Relaxed structures from a DFT study of B at the Σ9 (221)[1-10] symmetric tilt grain boundary in fcc Cu

They can include metastable forms and reference structures, such as a clean host or a free molecule. Learned potentials proposed many of the starting structures, and made any amorphous part.

A bicrystal and its third vector (BCu160), relaxed in r2SCAN:
161
Lattice="5.0567 7.5851 0.0031 -5.0567 7.5851 0.0035 -0.0008 0.0106 24.4041" pbc="T T T"
Cu 0.012 0.867 0.538
Cu -2.515 8.456 0.542
Cu 0.012 8.459 0.543
Cu 2.54 8.456 0.542
Cu -1.252 2.916 1.043
Cu 1.277 2.916 1.046
Cu -1.251 10.502 1.056
Cu 1.276 10.502 1.057
Cu -2.516 5.086 1.556
Cu 0.013 5.088 1.556
Cu 2.541 5.086 1.555
Cu 0.012 12.673 1.559
Cu -3.78 7.144 2.212
Cu -1.251 7.144 2.211
Cu 1.276 7.144 2.214
Cu 3.805 7.144 2.212
Cu 0.013 1.673 2.849
Cu -2.518 9.26 2.86
Cu 0.013 9.26 2.864
Cu 2.543 9.26 2.86
Cu -1.251 3.809 3.38
Cu 1.277 3.809 3.383
Cu -1.251 11.394 3.392
Cu 1.277 11.394 3.392
Cu -2.517 5.904 3.982
Cu 0.013 5.905 3.982
Cu 2.543 5.904 3.982
Cu 0.013 13.486 3.989
Cu -3.781 7.994 4.622
Cu -1.252 7.995 4.622
Cu 1.279 7.995 4.622
Cu 3.808 7.994 4.618
Cu 0.014 2.528 5.176
Cu -2.515 10.117 5.195
Cu 0.014 10.117 5.204
Cu 2.542 10.117 5.195
Cu -1.253 4.646 5.756
Cu 1.28 4.646 5.759
Cu -1.251 12.229 5.778
Cu 1.279 12.229 5.778
Cu -2.519 6.737 6.391
Cu 0.014 6.738 6.391
Cu 2.547 6.737 6.391
Cu 0.014 14.318 6.399
Cu -3.775 8.83 6.989
Cu -1.249 8.835 6.998
Cu 1.278 8.835 6.998
Cu 3.804 8.83 6.986
Cu 0.015 3.368 7.509
Cu -2.515 10.963 7.552
Cu 0.015 10.968 7.566
Cu 2.544 10.963 7.552
Cu -1.26 5.487 8.145
Cu 1.289 5.487 8.148
Cu -1.244 13.074 8.184
Cu 1.274 13.074 8.184
Cu -5.042 7.574 8.796
Cu -2.505 7.56 8.815
Cu 0.015 7.559 8.814
Cu 2.535 7.56 8.815
Cu -1.255 2.104 9.313
Cu 1.285 2.104 9.316
Cu -1.245 9.693 9.336
Cu 1.275 9.693 9.336
Cu 0.015 4.205 9.813
Cu -2.545 4.234 9.916
Cu 2.575 4.234 9.916
Cu 0.015 11.831 9.964
Cu -1.255 6.249 10.65
Cu -3.783 6.312 10.63
Cu 3.813 6.312 10.629
Cu 1.284 6.249 10.653
Cu 0.016 0.917 11.159
Cu -2.525 8.487 11.162
Cu 0.016 8.461 11.165
Cu 2.557 8.487 11.162
Cu -1.248 3.023 11.625
Cu 1.279 3.024 11.628
B 0.014 4.841 11.728
Cu -1.245 10.528 11.65
Cu 1.276 10.528 11.65
Cu -2.538 6.734 12.761
Cu 0.014 6.706 12.78
Cu 2.565 6.734 12.761
Cu 0.014 14.318 12.751
Cu -1.24 12.253 13.278
Cu 1.267 12.253 13.277
Cu -1.282 4.674 13.351
Cu 1.309 4.674 13.355
Cu 0.014 2.486 13.773
Cu -2.514 10.072 13.759
Cu 0.014 10.067 13.759
Cu 2.542 10.073 13.759
Cu -1.249 8.026 14.445
Cu 1.276 8.026 14.445
Cu 3.808 8.032 14.447
Cu -3.78 8.032 14.451
Cu -2.526 5.922 15.101
Cu 0.013 5.921 15.132
Cu 2.553 5.922 15.101
Cu 0.013 13.505 15.082
Cu -1.255 3.77 15.637
Cu 1.282 3.769 15.641
Cu -1.252 11.36 15.601
Cu 1.279 11.36 15.601
Cu 0.013 1.688 16.219
Cu -2.515 9.27 16.215
Cu 0.013 9.275 16.211
Cu 2.541 9.27 16.215
Cu -3.784 7.185 16.852
Cu -1.254 7.188 16.858
Cu 1.28 7.188 16.861
Cu 3.809 7.185 16.852
Cu -2.518 5.055 17.424
Cu 0.013 5.052 17.438
Cu 2.543 5.055 17.424
Cu 0.013 12.638 17.412
Cu -1.252 2.943 18.012
Cu 1.276 2.943 18.015
Cu -1.254 10.532 17.997
Cu 1.278 10.532 17.997
Cu 0.012 0.861 18.634
Cu -2.518 8.447 18.632
Cu 2.542 8.447 18.632
Cu 0.012 8.45 18.631
Cu -3.782 6.337 19.21
Cu -1.253 6.341 19.213
Cu 1.277 6.341 19.217
Cu 3.805 6.337 19.209
Cu -2.517 4.211 19.781
Cu 0.012 4.213 19.791
Cu 2.54 4.211 19.781
Cu 0.012 11.795 19.778
Cu -1.252 2.121 20.417
Cu 1.275 2.121 20.42
Cu -1.254 9.707 20.413
Cu 1.276 9.707 20.413
Cu 0.011 0.029 21.017
Cu -2.519 7.614 21.018
Cu 0.011 7.614 21.019
Cu 2.541 7.614 21.018
Cu -1.253 5.484 21.543
Cu 1.276 5.484 21.546
Cu -1.253 13.065 21.544
Cu 1.275 13.065 21.544
Cu 0.011 3.365 22.189
Cu 0.011 10.949 22.182
Cu -2.518 10.95 22.186
Cu 2.54 10.95 22.186
Cu -3.781 8.895 22.847
Cu -1.253 8.895 22.841
Cu 1.275 8.895 22.841
Cu 3.803 8.895 22.844
Cu -2.518 6.726 23.353
Cu 0.011 6.727 23.36
Cu 2.541 6.726 23.353
Cu 0.011 14.31 23.35
Cu -1.253 4.68 23.855
Cu 1.276 4.68 23.858
Cu -1.253 12.26 23.859
Cu 1.276 12.26 23.859

A bicrystal and its third vector (BCu80), relaxed in r2SCAN:
81
Lattice="5.0567 0 0 2.5284 7.5851 0.0063 0 0.0201 24.4705" pbc="T T T"
Cu 2.534 0.876 0.539
Cu 5.062 0.874 0.534
Cu 1.27 2.919 1.051
Cu 3.798 2.919 1.051
Cu 2.534 5.09 1.555
Cu 5.062 5.088 1.555
Cu 3.797 7.148 2.21
Cu 6.327 7.148 2.21
Cu 2.534 1.68 2.859
Cu 5.062 1.676 2.852
Cu 1.27 3.813 3.387
Cu 3.798 3.813 3.387
Cu 2.534 5.91 3.981
Cu 5.062 5.91 3.98
Cu 1.271 0.417 4.618
Cu 3.797 0.417 4.618
Cu 2.534 2.535 5.2
Cu 5.062 2.531 5.185
Cu 3.797 4.651 5.762
Cu 6.327 4.651 5.762
Cu 2.534 6.749 6.387
Cu 5.062 6.747 6.39
Cu 1.268 1.25 7.001
Cu 3.799 1.25 7.001
Cu 2.534 3.385 7.549
Cu 5.062 3.376 7.527
Cu 3.795 5.509 8.15
Cu 6.33 5.509 8.15
Cu 2.534 7.562 8.839
Cu 5.062 7.581 8.83
Cu 1.275 2.112 9.34
Cu 3.793 2.112 9.34
Cu 5.062 4.23 9.835
Cu 2.534 4.255 9.892
Cu 3.803 6.291 10.674
Cu 6.321 6.292 10.674
Cu 5.062 0.916 11.171
Cu 2.534 0.966 11.228
Cu 1.259 3.055 11.655
Cu 3.809 3.055 11.655
B 5.062 4.883 11.756
Cu 5.062 6.739 12.814
Cu 2.534 6.777 12.815
Cu 3.781 4.692 13.403
Cu 6.343 4.692 13.402
Cu 2.534 2.486 13.777
Cu 5.062 2.49 13.813
Cu 1.272 0.461 14.508
Cu 3.796 0.461 14.508
Cu 2.534 5.942 15.174
Cu 5.062 5.946 15.183
Cu 1.276 3.78 15.683
Cu 3.792 3.78 15.683
Cu 2.534 1.699 16.273
Cu 5.062 1.704 16.275
Cu 3.797 7.205 16.927
Cu 6.327 7.205 16.927
Cu 2.534 5.069 17.492
Cu 5.062 5.065 17.488
Cu 1.272 2.959 18.07
Cu 3.796 2.959 18.07
Cu 2.534 0.88 18.697
Cu 5.062 0.879 18.696
Cu 3.798 6.354 19.279
Cu 6.326 6.354 19.279
Cu 2.534 4.227 19.847
Cu 5.062 4.226 19.847
Cu 1.27 2.137 20.481
Cu 3.798 2.137 20.481
Cu 2.534 0.046 21.082
Cu 5.062 0.045 21.081
Cu 3.798 5.497 21.609
Cu 6.326 5.497 21.609
Cu 2.534 3.382 22.249
Cu 5.062 3.382 22.249
Cu 1.27 1.327 22.905
Cu 3.798 1.327 22.905
Cu 2.534 6.743 23.42
Cu 5.062 6.745 23.421
Cu 3.798 4.695 23.922
Cu 6.326 4.695 23.922

A bicrystal and its third vector (BCu40), relaxed in r2SCAN:
41
Lattice="2.5284 0 0.0002 0 7.5851 0.0019 0.0015 0.006 24.583" pbc="T T T"
Cu 0.008 0.879 0.533
Cu 1.272 2.922 1.057
Cu 0.009 5.093 1.55
Cu 1.273 7.15 2.206
Cu 0.009 1.68 2.857
Cu 1.273 3.815 3.388
Cu 0.009 5.914 3.976
Cu 1.273 0.422 4.616
Cu 0.009 2.533 5.198
Cu 1.273 4.651 5.757
Cu 0.009 6.757 6.379
Cu 1.274 1.25 7.015
Cu 0.009 3.38 7.546
Cu 1.273 5.519 8.128
Cu 0.009 7.569 8.853
Cu 1.274 2.109 9.364
Cu 0.008 4.262 9.846
Cu 1.272 6.312 10.714
Cu 0.009 0.961 11.249
Cu 1.273 3.087 11.681
B 0.006 4.888 11.827
Cu 0.007 6.757 12.888
Cu 1.272 4.663 13.524
Cu 0.009 2.421 13.85
Cu 1.273 0.424 14.611
Cu 0.01 5.914 15.287
Cu 1.275 3.733 15.777
Cu 0.011 1.664 16.375
Cu 1.275 7.168 17.039
Cu 0.012 5.026 17.591
Cu 1.276 2.919 18.173
Cu 0.011 0.845 18.805
Cu 1.276 6.317 19.384
Cu 0.012 4.193 19.948
Cu 1.276 2.104 20.586
Cu 0.011 0.011 21.188
Cu 1.276 5.464 21.717
Cu 0.012 3.351 22.352
Cu 1.276 1.297 23.012
Cu 0.013 6.711 23.532
Cu 1.277 4.657 24.03
